Relaxed structures from a DFT study of these cases:
- the reaction Hf(HCOO)* + HCOOH(g) → Hf(HCOO)2* + H* (on O) at a top Hf atom (originally bonded to 5 O) on bare amorphous HfO2
- a top Hf atom (originally bonded to 5 O) carrying 1 HCOO (the surface has 1 H on its O atoms) on bare amorphous HfO2
- a top Hf atom (originally bonded to 5 O) carrying 2 HCOO (the surface has 2 H on its O atoms) on bare amorphous HfO2

They can include metastable forms and reference structures, such as a clean host or a free molecule. Learned potentials proposed many of the starting structures, and made any amorphous part.

A slab (C2H10Hf28O63), relaxed in r2SCAN+rVV10 with the first 49 atoms held:
103
Lattice="11.0452 0 0 -0.3012 10.8186 0 0 0 30" pbc="T T F"
H 3.936 6.808 6
O 4.147 7.473 6.655
H 0.503 1.544 7.021
H 2.618 3.776 7.005
O 1.034 0.885 7.479
O 1.971 3.436 7.627
H 6.892 8.544 7.691
O 1.544 9.102 7.87
O 9.528 8.735 8.066
Hf 3.057 7.979 8.209
H 4.377 10.627 8.22
O 2.018 6.307 8.3
O 4.565 9.685 8.312
O 6.901 8.257 8.61
Hf -0.088 9.996 8.559
O 10.165 4.413 8.75
Hf 2.333 1.742 8.914
O 4.261 1.958 8.916
Hf 1.026 4.792 8.981
H 6.879 6.044 8.958
O 9.872 0.572 9.287
O 6.962 5.309 9.578
O 7.571 2.533 9.751
Hf 8.725 8.243 9.782
O 1.72 0.124 9.932
Hf 5.617 9.168 10.042
O 1.548 3.061 10.13
Hf 8.717 4.309 10.109
O 3.958 7.954 10.117
Hf 5.618 2.347 10.356
O 9.403 6.454 10.389
O 10.53 9.066 10.431
O 5.564 0.263 10.567
Hf 8.797 1.012 10.78
O 7.66 9.826 10.836
O 0.983 5.385 10.872
O 5.046 4.194 10.951
O 6.887 7.56 10.973
O 9.74 2.813 11.216
Hf 6.206 5.764 11.69
O 1.466 8.172 11.661
Hf 0.733 10.249 11.7
Hf -0.152 6.857 11.828
Hf 0.517 3.438 11.92
O 7.726 4.499 11.956
O 4.279 2.079 12.061
O 6.846 1.814 12.203
Hf 3.387 7.977 12.179
O 5.192 9.052 12.168
O 9.96 0.175 12.283
O 4.176 6.139 12.341
O 0.998 1.484 12.378
Hf 5.189 0.322 12.646
O 10.304 5.044 12.584
O 2.807 10.214 12.566
O 9.377 8.108 12.74
Hf 7.35 8.712 12.739
Hf 3.998 3.947 12.789
O 2.042 4.081 13.158
O 6.779 6.864 13.425
Hf 7.507 3.139 13.604
O 6.688 10.469 13.557
O 5.778 4.364 13.666
O 0.476 9.874 13.743
O 0.354 6.952 13.924
Hf 10.76 1.045 14.018
O -0.079 3.128 14.208
O 2.912 8.119 14.235
O 8.784 1.667 14.374
O 4.507 0.109 14.549
O 3.782 2.802 14.649
Hf 10.318 5.209 14.555
O 8.348 4.73 14.677
Hf 10.127 8.525 14.665
Hf 2.327 10.123 14.689
O 7.998 8.731 14.817
O 1.533 1.183 15.109
O 6.338 2.349 15.114
Hf 1.889 3.237 15.105
O 3.587 5.269 15.196
Hf 7.693 10.797 15.237
Hf 7.422 6.576 15.304
O 9.708 10.451 15.442
O 0.941 5.073 15.61
Hf 2.287 6.656 15.579
O 9.451 6.822 15.657
Hf 5.175 4.076 15.778
O 5.779 7.848 16.022
O 0.99 8.583 16.003
Hf 5.09 1.114 16.241
O 6.441 5.379 16.486
O 6.711 0.104 16.709
O 3.068 10.712 16.713
O 3.689 7.701 16.824
C 4.892 8.068 16.875
H 0.88 8.851 16.922
O 4.801 2.78 17.22
O 2.1 3.492 17.223
H 2.717 0.211 17.344
O 2.248 5.715 17.661
H 5.173 8.662 17.756
C 2.105 4.514 17.98
H 1.98 4.3 19.052

A slab (C2H10Hf28O63), relaxed in r2SCAN+rVV10 with the first 49 atoms held:
103
Lattice="11.0452 0 0 -0.3012 10.8186 0 0 0 30" pbc="T T F"
H 3.936 6.808 6
O 4.147 7.473 6.655
H 0.503 1.544 7.021
H 2.618 3.776 7.005
O 1.034 0.885 7.479
O 1.971 3.436 7.627
H 6.892 8.544 7.691
O 1.544 9.102 7.87
O 9.528 8.735 8.066
Hf 3.057 7.979 8.209
H 4.377 10.627 8.22
O 2.018 6.307 8.3
O 4.565 9.685 8.312
O 6.901 8.257 8.61
Hf -0.088 9.996 8.559
O 10.165 4.413 8.75
Hf 2.333 1.742 8.914
O 4.261 1.958 8.916
Hf 1.026 4.792 8.981
H 6.879 6.044 8.958
O 9.872 0.572 9.287
O 6.962 5.309 9.578
O 7.571 2.533 9.751
Hf 8.725 8.243 9.782
O 1.72 0.124 9.932
Hf 5.617 9.168 10.042
O 1.548 3.061 10.13
Hf 8.717 4.309 10.109
O 3.958 7.954 10.117
Hf 5.618 2.347 10.356
O 9.403 6.454 10.389
O 10.53 9.066 10.431
O 5.564 0.263 10.567
Hf 8.797 1.012 10.78
O 7.66 9.826 10.836
O 0.983 5.385 10.872
O 5.046 4.194 10.951
O 6.887 7.56 10.973
O 9.74 2.813 11.216
Hf 6.206 5.764 11.69
O 1.466 8.172 11.661
Hf 0.733 10.249 11.7
Hf -0.152 6.857 11.828
Hf 0.517 3.438 11.92
O 7.726 4.499 11.956
O 4.279 2.079 12.061
O 6.846 1.814 12.203
Hf 3.387 7.977 12.179
O 5.192 9.052 12.168
O 9.927 0.174 12.292
O 4.167 6.112 12.303
O 0.971 1.479 12.364
Hf 5.153 0.281 12.636
O 10.303 5.034 12.576
O 2.804 10.196 12.553
Hf 3.989 3.978 12.732
Hf 7.4 8.713 12.743
O 9.412 8.088 12.773
O 2.063 3.971 13.173
O 6.776 6.875 13.436
Hf 7.51 3.126 13.616
O 5.741 4.378 13.65
O 6.683 10.453 13.563
O 0.466 9.898 13.726
O 0.405 6.897 13.915
Hf 10.749 1.048 14.022
O 10.938 3.132 14.217
O 2.985 8.088 14.196
O 8.749 1.652 14.393
O 4.496 0.042 14.555
Hf 10.302 5.193 14.55
O 8.319 4.751 14.673
Hf 10.248 8.528 14.756
O 8.037 8.723 14.832
Hf 2.253 10.025 14.762
O 3.807 2.692 14.92
O 1.505 1.198 15.106
Hf 1.87 3.249 15.141
O 3.487 5.229 15.083
O 6.331 2.473 15.16
Hf 7.69 10.761 15.241
Hf 7.455 6.633 15.31
O 9.714 10.463 15.449
O 0.903 5.062 15.644
Hf 2.157 6.759 15.569
Hf 5.126 4.228 15.667
O 9.481 6.808 15.669
O 1.058 8.57 15.868
Hf 4.998 1.175 16.106
O 5.887 7.946 16.097
O 6.399 5.441 16.476
O 6.624 0.203 16.632
O 3.75 7.65 16.722
O 3.067 10.749 16.721
C 4.902 8.126 16.852
O 2.147 3.519 17.255
H 2.733 0.005 17.437
O 4.886 2.924 17.377
O 2.267 5.751 17.64
H 5.059 8.788 17.716
C 2.133 4.561 17.986
H 5.551 3.055 18.061
H 2.002 4.369 19.063

A slab (C2H10Hf28O63), relaxed in r2SCAN+rVV10 with the first 49 atoms held:
103
Lattice="11.0452 0 0 -0.3012 10.8186 0 0 0 30" pbc="T T F"
H 3.936 6.808 6
O 4.147 7.473 6.655
H 0.503 1.544 7.021
H 2.618 3.776 7.005
O 1.034 0.885 7.479
O 1.971 3.436 7.627
H 6.892 8.544 7.691
O 1.544 9.102 7.87
O 9.528 8.735 8.066
Hf 3.057 7.979 8.209
H 4.377 10.627 8.22
O 2.018 6.307 8.3
O 4.565 9.685 8.312
O 6.901 8.257 8.61
Hf -0.088 9.996 8.559
O 10.165 4.413 8.75
Hf 2.333 1.742 8.914
O 4.261 1.958 8.916
Hf 1.026 4.792 8.981
H 6.879 6.044 8.958
O 9.872 0.572 9.287
O 6.962 5.309 9.578
O 7.571 2.533 9.751
Hf 8.725 8.243 9.782
O 1.72 0.124 9.932
Hf 5.617 9.168 10.042
O 1.548 3.061 10.13
Hf 8.717 4.309 10.109
O 3.958 7.954 10.117
Hf 5.618 2.347 10.356
O 9.403 6.454 10.389
O 10.53 9.066 10.431
O 5.564 0.263 10.567
Hf 8.797 1.012 10.78
O 7.66 9.826 10.836
O 0.983 5.385 10.872
O 5.046 4.194 10.951
O 6.887 7.56 10.973
O 9.74 2.813 11.216
Hf 6.206 5.764 11.69
O 1.466 8.172 11.661
Hf 0.733 10.249 11.7
Hf -0.152 6.857 11.828
Hf 0.517 3.438 11.92
O 7.726 4.499 11.956
O 4.279 2.079 12.061
O 6.846 1.814 12.203
Hf 3.387 7.977 12.179
O 5.192 9.052 12.168
O 9.951 0.188 12.287
O 4.175 6.139 12.342
O 1.007 1.491 12.37
O 2.812 10.205 12.548
Hf 5.175 0.314 12.644
O 10.331 5.076 12.631
Hf 4.003 3.948 12.745
Hf 7.37 8.718 12.748
O 9.427 8.089 12.773
O 2.037 4.135 13.136
O 6.792 6.877 13.427
Hf 7.465 3.143 13.636
O 6.669 10.462 13.576
O 5.747 4.405 13.664
O 0.463 9.901 13.726
Hf 10.761 1.053 14.023
O -0.067 3.132 14.148
O 0.441 6.898 14.054
O 2.911 8.121 14.23
O 8.767 1.681 14.388
O 4.467 0.192 14.539
O 3.787 2.844 14.537
Hf 10.324 5.185 14.623
O 8.358 4.718 14.686
Hf 10.155 8.549 14.713
Hf 2.307 10.12 14.698
O 8.029 8.747 14.807
Hf 1.906 3.295 14.993
O 1.552 1.238 15.104
O 6.294 2.391 15.164
Hf 7.423 6.574 15.311
Hf 7.69 10.801 15.251
O 3.364 5.162 15.409
O 9.708 10.476 15.443
Hf 2.117 6.737 15.603
O 9.452 6.823 15.669
Hf 5.069 4.093 15.784
O 0.889 4.912 15.802
O 0.993 8.748 15.919
O 5.914 7.911 16.087
Hf 5.047 1.094 16.25
O 6.386 5.374 16.446
O 6.705 0.147 16.719
O 3.785 7.591 16.712
O 3.142 10.546 16.687
C 4.935 8.054 16.862
H 1.02 8.893 16.918
O 4.529 2.767 17.153
H 2.667 10.299 17.49
O 1.537 6.686 17.637
H 5.109 8.665 17.759
O 1.363 8.775 18.441
C 1.505 7.551 18.578
H 1.596 7.133 19.592

A slab (C2H10Hf28O63), relaxed in r2SCAN+rVV10 with the first 49 atoms held:
103
Lattice="11.0452 0 0 -0.3012 10.8186 0 0 0 30" pbc="T T F"
H 3.936 6.808 6
O 4.147 7.473 6.655
H 0.503 1.544 7.021
H 2.618 3.776 7.005
O 1.034 0.885 7.479
O 1.971 3.436 7.627
H 6.892 8.544 7.691
O 1.544 9.102 7.87
O 9.528 8.735 8.066
Hf 3.057 7.979 8.209
H 4.377 10.627 8.22
O 2.018 6.307 8.3
O 4.565 9.685 8.312
O 6.901 8.257 8.61
Hf -0.088 9.996 8.559
O 10.165 4.413 8.75
Hf 2.333 1.742 8.914
O 4.261 1.958 8.916
Hf 1.026 4.792 8.981
H 6.879 6.044 8.958
O 9.872 0.572 9.287
O 6.962 5.309 9.578
O 7.571 2.533 9.751
Hf 8.725 8.243 9.782
O 1.72 0.124 9.932
Hf 5.617 9.168 10.042
O 1.548 3.061 10.13
Hf 8.717 4.309 10.109
O 3.958 7.954 10.117
Hf 5.618 2.347 10.356
O 9.403 6.454 10.389
O 10.53 9.066 10.431
O 5.564 0.263 10.567
Hf 8.797 1.012 10.78
O 7.66 9.826 10.836
O 0.983 5.385 10.872
O 5.046 4.194 10.951
O 6.887 7.56 10.973
O 9.74 2.813 11.216
Hf 6.206 5.764 11.69
O 1.466 8.172 11.661
Hf 0.733 10.249 11.7
Hf -0.152 6.857 11.828
Hf 0.517 3.438 11.92
O 7.726 4.499 11.956
O 4.279 2.079 12.061
O 6.846 1.814 12.203
Hf 3.387 7.977 12.179
O 5.192 9.052 12.168
O 9.939 0.182 12.288
O 4.189 6.127 12.336
O 0.988 1.487 12.37
O 10.28 5.036 12.558
O 2.808 10.188 12.555
Hf 5.136 0.292 12.656
Hf 7.4 8.726 12.732
Hf 3.985 3.957 12.763
O 9.405 8.113 12.788
O 2.039 4.083 13.165
O 6.835 6.862 13.41
Hf 7.476 3.118 13.606
O 6.683 10.455 13.562
O 5.752 4.393 13.695
O 0.468 9.906 13.73
O 0.389 6.903 13.904
Hf 10.756 1.051 14.02
O 10.95 3.138 14.196
O 2.981 8.088 14.221
O 8.765 1.678 14.395
Hf 10.306 5.189 14.523
O 4.461 0.114 14.563
O 3.772 2.823 14.66
O 8.321 4.729 14.71
Hf 10.254 8.539 14.764
Hf 2.269 10.03 14.764
O 7.97 8.697 14.884
O 1.513 1.213 15.114
O 6.304 2.354 15.117
Hf 1.859 3.257 15.127
Hf 7.682 10.787 15.238
O 3.524 5.29 15.297
Hf 7.48 6.616 15.254
O 9.693 10.458 15.426
O 0.886 5.071 15.624
Hf 2.128 6.758 15.597
O 9.466 6.801 15.646
Hf 5.047 4.078 15.742
O 1.017 8.571 15.878
O 5.681 7.471 15.987
Hf 5.051 1.098 16.239
O 6.678 0.092 16.7
O 6.623 5.22 16.655
O 3.087 10.65 16.722
C 4.867 7.94 16.832
H 7.283 4.579 16.95
O 3.639 7.733 16.851
O 4.779 2.802 17.205
O 2.07 3.534 17.24
H 2.513 10.597 17.49
H 5.277 8.599 17.61
O 2.138 5.765 17.679
C 2.041 4.561 17.994
H 1.93 4.338 19.066
